Relaxed surfaces of Ni5Pt2 (Cmmm)

Miller indices refer to the conventional cell with roughly a = 25.6 Å, b = 3.6 Å, c = 3.6 Å. A slab's termination, or an adsorbate's site, needn't be the most stable one. Unless it was free, the lattice is the bulk crystal's, which may come from another functional.

A (711) slab (40 Ni and 16 Pt atoms, net moment 37 μB), relaxed in RPBE:
56
Lattice="5.2319 0 0 1.2411 15.896 0 0 0 20.7185" pbc="T T F"
Pt 1.229 9.766 7.107
Pt 1.287 0.753 7.166
Ni 3.903 0.784 7.226
Ni 2.621 2.99 7.219
Ni 5.179 2.994 7.22
Ni 1.272 5.294 7.211
Pt 3.891 5.265 7.152
Ni 2.531 7.506 7.183
Ni 5.217 7.504 7.186
Ni 3.849 9.827 7.172
Ni 2.525 12.161 7.212
Pt 5.126 12.15 7.156
Ni 1.249 14.371 7.226
Ni 3.805 14.377 7.227
Ni 2.597 1.502 9.301
Ni 5.222 1.501 9.3
Pt 1.29 3.762 9.31
Ni 3.905 3.765 9.293
Ni 2.594 6.015 9.278
Ni 5.198 6.014 9.291
Ni 1.261 8.285 9.268
Pt 3.879 8.262 9.255
Pt 2.548 10.65 9.344
Ni 5.167 10.64 9.313
Ni 1.225 12.886 9.306
Ni 3.851 12.885 9.302
Pt 5.152 15.143 9.318
Ni 2.536 15.15 9.303
Ni 0 0.005 11.417
Ni 2.606 0.006 11.419
Ni 1.302 2.252 11.415
Pt 3.918 2.26 11.4
Ni 2.613 4.517 11.412
Ni 5.219 4.517 11.417
Pt 1.29 6.753 11.375
Ni 3.903 6.763 11.406
Ni 1.244 11.387 11.441
Ni 3.872 11.389 11.427
Pt 2.548 13.641 11.408
Ni 5.165 13.638 11.426
Ni 2.577 9.118 11.451
Pt 5.191 9.141 11.464
Ni 3.926 0.722 13.493
Ni 2.589 3.031 13.493
Ni 5.264 3.026 13.492
Ni 1.313 5.242 13.507
Ni 5.221 7.576 13.547
Ni 1.307 9.897 13.535
Ni 3.853 9.898 13.533
Ni 2.566 12.109 13.508
Ni 1.217 14.413 13.5
Ni 3.891 14.409 13.499
Pt 1.31 0.753 13.552
Pt 3.943 5.252 13.563
Pt 2.609 7.637 13.612
Pt 5.179 12.138 13.566

A (711) slab with H added as an adsorbate (1 H, 40 Ni and 16 Pt atoms, net moment 37.1 μB), relaxed in RPBE with the first 28 atoms held:
57
Lattice="5.2319 0 0 1.2411 15.896 0 0 0 20.7185" pbc="T T F"
Pt 1.287 0.753 5.916
Pt 3.891 5.265 5.902
Ni 2.531 7.506 5.933
Ni 5.217 7.504 5.936
Pt 1.229 9.766 5.857
Ni 3.849 9.827 5.922
Pt 5.126 12.15 5.906
Ni 3.903 0.784 5.976
Ni 2.621 2.99 5.969
Ni 5.179 2.994 5.97
Ni 1.272 5.294 5.961
Ni 2.525 12.161 5.962
Ni 1.249 14.371 5.976
Ni 3.805 14.377 5.977
Ni 5.222 1.501 8.05
Ni 3.905 3.765 8.043
Ni 2.594 6.015 8.028
Ni 5.198 6.014 8.041
Ni 1.261 8.285 8.018
Pt 3.879 8.262 8.005
Ni 2.597 1.502 8.051
Pt 1.29 3.762 8.06
Pt 2.548 10.65 8.094
Ni 5.167 10.64 8.063
Ni 1.225 12.886 8.056
Ni 3.851 12.885 8.052
Pt 5.152 15.143 8.068
Ni 2.536 15.15 8.053
Pt 1.286 6.753 10.121
Ni 0.001 0 10.167
Ni 2.605 0.001 10.169
Ni 1.302 2.248 10.164
Pt 3.918 2.256 10.152
Ni 2.612 4.513 10.16
Ni 5.219 4.513 10.164
Ni 3.902 6.76 10.152
Ni 2.573 9.114 10.198
Pt 5.186 9.145 10.235
Ni 1.24 11.385 10.182
Ni 3.873 11.385 10.171
Pt 2.547 13.63 10.168
Ni 5.164 13.636 10.17
Ni 3.926 0.722 12.243
Ni 2.591 3.027 12.241
Ni 5.267 3.024 12.239
Ni 3.891 14.414 12.248
Pt 1.31 0.752 12.299
Ni 1.315 5.236 12.255
Pt 3.947 5.244 12.308
Pt 2.608 7.61 12.349
Ni 5.221 7.568 12.3
Ni 1.303 9.894 12.309
Ni 3.856 9.896 12.307
Ni 2.567 12.117 12.281
Pt 5.179 12.158 12.297
Ni 1.216 14.417 12.25
H 2.588 10.642 13.186

A (711) slab with H added as an adsorbate (1 H, 40 Ni and 16 Pt atoms, net moment 37.2 μB), relaxed in RPBE with the first 28 atoms held:
57
Lattice="5.2319 0 0 1.2411 15.896 0 0 0 20.7185" pbc="T T F"
Pt 1.287 0.753 5.916
Pt 3.891 5.265 5.902
Ni 2.531 7.506 5.933
Ni 5.217 7.504 5.936
Pt 1.229 9.766 5.857
Ni 3.849 9.827 5.922
Pt 5.126 12.15 5.906
Ni 3.903 0.784 5.976
Ni 2.621 2.99 5.969
Ni 5.179 2.994 5.97
Ni 1.272 5.294 5.961
Ni 2.525 12.161 5.962
Ni 1.249 14.371 5.976
Ni 3.805 14.377 5.977
Ni 5.222 1.501 8.05
Ni 3.905 3.765 8.043
Ni 2.594 6.015 8.028
Ni 5.198 6.014 8.041
Ni 1.261 8.285 8.018
Pt 3.879 8.262 8.005
Ni 2.597 1.502 8.051
Pt 1.29 3.762 8.06
Pt 2.548 10.65 8.094
Ni 5.167 10.64 8.063
Ni 1.225 12.886 8.056
Ni 3.851 12.885 8.052
Pt 5.152 15.143 8.068
Ni 2.536 15.15 8.053
Pt 1.292 6.757 10.141
Ni 0.001 -0.001 10.167
Ni 2.607 0 10.169
Ni 1.302 2.246 10.162
Pt 3.918 2.255 10.151
Ni 2.611 4.515 10.161
Ni 5.221 4.515 10.165
Ni 3.904 6.759 10.154
Ni 2.584 9.113 10.203
Pt 5.197 9.138 10.209
Ni 1.245 11.384 10.188
Ni 3.872 11.376 10.183
Pt 2.549 13.635 10.159
Ni 5.165 13.633 10.174
Ni 3.928 0.717 12.243
Ni 2.588 3.023 12.241
Ni 5.268 3.017 12.239
Ni 1.22 14.411 12.249
Ni 3.892 14.406 12.247
Pt 1.312 0.749 12.299
Ni 1.311 5.233 12.259
Pt 3.944 5.228 12.303
Ni 5.227 7.573 12.318
Ni 1.315 9.913 12.275
Ni 3.875 9.908 12.31
Ni 2.571 12.113 12.259
Pt 5.184 12.142 12.311
Pt 2.584 7.617 12.4
H 3.896 8.371 13.273
